Relaxed surfaces of CaBi2PbAl2Mn4O16 (Pm)

Miller indices refer to the conventional cell with roughly a = 11.6 Å, b = 5.8 Å, c = 5.0 Å, beta = 109.9°. A slab's termination, or an adsorbate's site, needn't be the most stable one. Unless it was free, the lattice is the bulk crystal's, which may come from another functional.

A (100) slab (4 Al, 4 Bi, 2 Ca, 8 Mn, 32 O and 2 Pb atoms), relaxed in r2SCAN+rVV10 with the first 20 atoms held:
52
Lattice="7.6277 0 0 -1.1315 7.5433 0 0 0 24.7556" pbc="T T F"
O 4.05 0.274 10.748
O 6.654 0.87 10.747
O 1.681 1.952 10.65
O 4.253 2.938 10.747
O -0.33 4.046 10.748
O 2.275 4.642 10.747
O 4.929 5.723 10.65
O -0.126 6.71 10.747
Ca 6.07 2.62 12.044
Ca 1.69 6.391 12.044
Bi 2.65 3.077 12.728
Bi 5.898 6.849 12.728
O 6.399 1.033 13.876
O 1.389 1.613 13.866
O 4.452 2.71 13.876
O 6.997 3.696 13.933
O 2.019 4.805 13.876
O 4.637 5.384 13.866
O 0.072 6.481 13.876
O 2.617 7.467 13.933
Bi 6.095 2.649 7.65
Bi 1.716 6.421 7.65
O 4.86 1.215 8.601
O 0.48 4.986 8.601
O 2.199 0.503 8.705
O 0.172 2.249 8.705
O 2.789 3.238 8.727
O 5.447 4.275 8.705
O 3.42 6.021 8.705
O 6.037 7.01 8.727
Al 0.589 0.684 9.713
Mn 3.359 1.685 9.73
Mn 1.168 3.572 9.73
Al 3.837 4.455 9.713
Mn 6.607 5.456 9.73
Mn 4.416 7.343 9.73
Al 4.821 1.169 14.95
Al 0.441 4.941 14.95
Mn 2.11 0.239 14.982
Mn -0.076 2.123 14.982
Mn 5.359 4.011 14.982
Mn 3.172 5.894 14.982
O 3.233 1.378 15.895
O 5.9 2.423 15.895
O 0.883 3.402 15.895
O 6.482 5.15 15.895
O 1.521 6.195 15.895
O 4.132 7.174 15.895
O 0.599 0.696 16.007
O 3.847 4.467 16.007
Pb 2.576 2.991 17.197
Pb 5.824 6.762 17.197
